Relaxed structures from a DFT study of MoZn7 (Fm-3m)

They can include metastable forms and reference structures, such as a clean host or a free molecule. Learned potentials proposed many of the starting structures, and made any amorphous part.

A crystal (MoZn7), relaxed in rev-vdW-DF2:
{"group": "Fm-3m", "cell": {"a": 7.771}, "sites": [["Mo", "4a", 0, 0, 0], ["Zn", "4b", 0, 0, 0.5], ["Zn", "24d", 0, 0.25, 0.25]]}
